Relaxed structures: Pnma GeSe(100) on Pnnm InS(010)

4 cells of GeSe(100) on 4 of InS(010), with [02-1] along [100]; the film is strained by +3.3% and −0.7% in the plane and −0.3% along its normal. The learned potential PET-MAD placed the film on the substrate, for up to three pairs of terminations. DFT then relaxed up to 6 Å on each side of the interface, with the rest of the substrate held and the rest of the film rigid, and the same atoms of each slab alone.

The interface (40 Ge, 40 In, 40 S and 40 Se atoms), relaxed in r2SCAN+rVV10:
160
Lattice="0 8.9754 0 -7.9088 -4.4877 0 0 0 67.2" pbc="T T F"
S -5.947 -2.648 6.953
S -5.947 1.839 6.953
S -1.993 1.839 6.953
S -1.993 6.327 6.953
In -3.974 0.786 7.938
In -0.019 0.785 7.938
In -3.974 5.273 7.938
In -0.019 5.273 7.938
In -7.908 -0.563 10.365
In -3.953 -0.563 10.365
In -7.908 3.924 10.365
In -3.953 3.924 10.365
S -5.932 -2.159 10.7
S -5.932 2.329 10.7
S -1.977 2.329 10.7
S -1.977 6.816 10.7
S -3.954 0.085 12.797
S 0 0.085 12.797
S -3.954 4.572 12.797
S 0 4.572 12.797
In -5.932 -2.804 13.158
In -5.932 1.684 13.158
In -1.977 1.684 13.158
In -1.977 6.171 13.158
In -5.932 -1.684 15.708
In -5.932 2.804 15.708
In -1.977 2.804 15.708
In -1.977 7.292 15.708
S -3.954 -0.085 16.068
S -3.954 4.403 16.068
S 0 4.403 16.068
S 0 8.891 16.068
S -5.932 -2.328 18.147
S -5.932 2.159 18.147
S -1.977 2.159 18.147
S -1.977 6.647 18.147
In -3.954 0.56 18.508
In 0 0.56 18.508
In -3.954 5.048 18.508
In 0 5.048 18.508
In -3.954 -0.56 21.058
In -3.954 3.928 21.058
In 0 3.928 21.058
In 0 8.415 21.058
S -5.932 -2.159 21.418
S -5.932 2.328 21.418
S -1.977 2.328 21.418
S -1.977 6.816 21.418
S -3.954 0.085 23.497
S 0 0.085 23.497
S -3.954 4.572 23.497
S 0 4.572 23.497
In -5.932 -2.804 23.858
In -5.932 1.684 23.858
In -1.977 1.684 23.858
In -1.977 6.171 23.858
In -5.932 -1.684 26.408
In -5.932 2.804 26.408
In -1.977 2.804 26.408
In -1.977 7.292 26.408
S -3.954 -0.085 26.768
S -3.954 4.403 26.768
S 0 4.403 26.768
S 0 8.891 26.768
S -5.93 -2.327 28.864
S -5.933 2.159 28.854
S -1.976 2.158 28.855
S -1.973 6.648 28.862
In -7.906 -3.926 29.203
In -7.907 0.552 29.212
In -3.956 0.559 29.202
In -3.951 5.053 29.205
In -7.891 -0.848 31.618
In -3.962 -0.824 31.604
In -7.903 3.641 31.59
In -3.918 3.597 31.567
S -5.916 2.537 32.523
S -1.953 2.513 32.535
S -5.915 -1.899 32.601
S -1.983 7.103 32.584
Ge -7.59 -0.525 35.568
Ge -1.692 0.589 35.639
Ge -3.625 6.255 35.64
Ge -5.71 2.915 35.722
Se -7.147 -3.068 35.806
Se -5.172 0.358 35.773
Se -3.224 3.712 35.814
Se -1.164 7.048 35.919
Se -0.205 4.23 38.042
Se -2.217 0.897 38.096
Se -4.19 6.519 38.092
Se -6.132 3.135 38.217
Ge -6.631 -3.307 38.316
Ge -4.676 0.074 38.265
Ge -2.669 3.426 38.289
Ge -0.667 6.754 38.392
Ge -6.521 -1.078 41.053
Ge -0.589 0.044 41.053
Ge -4.544 2.288 41.053
Ge -2.567 5.654 41.053
Se -3.028 -0.789 41.314
Se -6.983 1.455 41.314
Se -1.051 2.577 41.314
Se -5.005 4.82 41.314
Se -5.994 -1.35 43.535
Se -4.017 2.016 43.535
Se -2.04 5.382 43.535
Se -0.062 8.748 43.535
Ge -3.555 -0.514 43.798
Ge -7.509 1.73 43.798
Ge -1.578 2.852 43.798
Ge -5.532 5.096 43.798
Ge -7.554 -0.456 46.489
Ge -1.622 0.666 46.489
Ge -5.577 2.91 46.489
Ge -3.6 6.275 46.489
Se -7.092 -2.988 46.75
Se -5.115 0.377 46.75
Se -3.138 3.743 46.75
Se -1.161 7.109 46.75
Se -2.15 0.94 48.971
Se -6.105 3.184 48.971
Se -0.173 4.306 48.971
Se -4.128 6.549 48.971
Ge -6.566 -3.26 49.233
Ge -4.589 0.105 49.233
Ge -2.612 3.471 49.233
Ge -0.634 6.837 49.233
Ge -6.521 -1.078 51.924
Ge -0.589 0.044 51.924
Ge -4.544 2.288 51.924
Ge -2.567 5.654 51.924
Se -3.028 -0.789 52.185
Se -6.983 1.455 52.185
Se -1.051 2.577 52.185
Se -5.005 4.82 52.185
Se -5.994 -1.35 54.406
Se -4.017 2.016 54.406
Se -2.04 5.382 54.406
Se -0.062 8.748 54.406
Ge -3.555 -0.514 54.669
Ge -7.509 1.73 54.669
Ge -1.578 2.852 54.669
Ge -5.532 5.096 54.669
Ge -7.567 -0.496 57.479
Ge -1.635 0.626 57.479
Ge -5.589 2.869 57.479
Ge -3.612 6.235 57.479
Se -7.09 -3.027 57.687
Se -5.113 0.338 57.687
Se -3.135 3.704 57.687
Se -1.158 7.07 57.687
Se -2.154 0.906 59.942
Se -6.108 3.15 59.942
Se -0.176 4.271 59.942
Se -4.131 6.515 59.942
Ge -6.59 -3.289 60.144
Ge -4.613 0.077 60.144
Ge -2.636 3.442 60.144
Ge -0.659 6.808 60.144

The strained slab of Pnma GeSe(100) alone (40 Ge and 40 Se atoms), relaxed in r2SCAN+rVV10:
80
Lattice="0 8.9754 0 -7.9088 -4.4877 0 0 0 38.4" pbc="T T F"
Ge -7.593 -0.462 6.951
Ge -1.663 0.659 6.953
Ge -5.615 2.904 6.954
Ge -3.641 6.27 6.952
Se -7.121 -2.998 7.136
Se -5.143 0.367 7.136
Se -3.164 3.733 7.135
Se -1.189 7.097 7.136
Se -2.169 0.924 9.415
Se -6.121 3.17 9.416
Se -0.191 4.292 9.412
Se -4.146 6.534 9.414
Ge -6.598 -3.271 9.616
Ge -4.621 0.093 9.616
Ge -2.643 3.459 9.615
Ge -0.665 6.827 9.616
Ge -6.532 -1.078 12.398
Ge -0.601 0.044 12.398
Ge -4.555 2.288 12.398
Ge -2.578 5.654 12.398
Se -3.039 -0.789 12.659
Se -6.994 1.455 12.659
Se -1.062 2.577 12.659
Se -5.017 4.821 12.659
Se -6.005 -1.349 14.88
Se -4.028 2.016 14.88
Se -2.051 5.382 14.88
Se -0.074 8.748 14.88
Ge -3.566 -0.513 15.143
Ge -7.521 1.731 15.143
Ge -1.589 2.852 15.143
Ge -5.543 5.096 15.143
Ge -7.565 -0.456 17.834
Ge -1.634 0.666 17.834
Ge -5.588 2.91 17.834
Ge -3.611 6.276 17.834
Se -7.104 -2.988 18.095
Se -5.126 0.378 18.095
Se -3.149 3.743 18.095
Se -1.172 7.109 18.095
Se -2.162 0.94 20.316
Se -6.116 3.184 20.316
Se -0.184 4.306 20.316
Se -4.139 6.55 20.316
Ge -6.577 -3.26 20.578
Ge -4.6 0.106 20.578
Ge -2.623 3.471 20.578
Ge -0.646 6.837 20.578
Ge -6.532 -1.078 23.269
Ge -0.601 0.044 23.269
Ge -4.555 2.288 23.269
Ge -2.578 5.654 23.269
Se -3.039 -0.789 23.53
Se -6.994 1.455 23.53
Se -1.062 2.577 23.53
Se -5.017 4.821 23.53
Se -6.005 -1.349 25.751
Se -4.028 2.016 25.751
Se -2.051 5.382 25.751
Se -0.074 8.748 25.751
Ge -3.566 -0.513 26.014
Ge -7.521 1.731 26.014
Ge -1.589 2.852 26.014
Ge -5.543 5.096 26.014
Ge -7.578 -0.496 28.825
Ge -1.646 0.626 28.825
Ge -5.601 2.87 28.825
Ge -3.623 6.236 28.825
Se -7.101 -3.027 29.032
Se -5.124 0.339 29.032
Se -3.147 3.705 29.032
Se -1.169 7.07 29.032
Se -2.165 0.906 31.287
Se -6.119 3.15 31.287
Se -0.187 4.272 31.287
Se -4.142 6.516 31.287
Ge -6.602 -3.289 31.489
Ge -4.624 0.077 31.489
Ge -2.647 3.443 31.489
Ge -0.67 6.809 31.489
